Relaxed structures from a DFT study of an ordered alloy with Ti on 1 of 16 Si sites in Si (Fd-3m); neutral Si15Ti cell of symmetry F-43m, in shear on (111) along [11-2]

They can include metastable forms, forms that only their symmetry keeps from distorting, and reference structures, such as a clean host or a free molecule. Many lattices were held, and may come from another functional.

The crystal with its guest (Si15Ti), relaxed in RPBE with its shear strain held at 21% and its other strains free:
{"group": "Cm", "cell": {"a": 12.848, "b": 8.001, "c": 8.556, "beta": 130.61}, "sites": [["Si", "2a", 0.0004, 0, 0.5244], ["Si", "2a", 0.0037, 0.5, 0.5037], ["Si", "2a", 0.0046, 0.5, 0.9967], ["Si", "2a", 0.1148, 0, 0.3996], ["Si", "2a", 0.116, 0.5, 0.3617], ["Si", "2a", 0.1279, 0.5, 0.8714], ["Si", "2a", 0.1289, 0, 0.8821], ["Si", "4b", 0.244, 0.2484, 0.4857], ["Si", "4b", 0.2618, 0.2529, 0.0065], ["Si", "4b", 0.3717, 0.2487, 0.3702], ["Si", "4b", 0.3718, 0.2402, 0.8539], ["Ti", "2a", 0.005, 0, 0.0279]]}

The crystal with its guest (Si15Ti), relaxed in RPBE with its shear strain held at 19.25% and its other strains free:
{"group": "Cm", "cell": {"a": 12.942, "b": 7.991, "c": 8.517, "beta": 130.18}, "sites": [["Si", "2a", 0.0007, 0, 0.5094], ["Si", "2a", 0.0028, 0.5, 0.0004], ["Si", "2a", 0.0029, 0.5, 0.5032], ["Si", "2a", 0.1194, 0.5, 0.368], ["Si", "2a", 0.1212, 0, 0.3938], ["Si", "2a", 0.1234, 0.5, 0.8705], ["Si", "2a", 0.1257, 0, 0.8655], ["Si", "4b", 0.2492, 0.2504, 0.4959], ["Si", "4b", 0.2553, 0.2522, 0.0047], ["Si", "4b", 0.3708, 0.241, 0.8637], ["Si", "4b", 0.3719, 0.2486, 0.3711], ["Ti", "2a", 0.0094, 0, 0.0182]]}
